Relaxed crystal structures

Tc2Co3Ga (Cmmm), relaxed in r2SCAN:
{"group": "Cmmm", "cell": {"a": 4.114, "b": 12.261, "c": 3.011}, "sites": [["Tc", "4i", 0, 0.3356, 0], ["Co", "2c", 0.5, 0, 0.5], ["Co", "4j", 0, 0.1676, 0.5], ["Ga", "2a", 0, 0, 0]]}

Mn2Co3Ga (Cmmm), relaxed in r2SCAN:
{"group": "Cmmm", "cell": {"a": 3.992, "b": 11.979, "c": 2.882}, "sites": [["Mn", "4i", 0, 0.3338, 0], ["Co", "2c", 0.5, 0, 0.5], ["Co", "4j", 0, 0.1681, 0.5], ["Ga", "2a", 0, 0, 0]]}
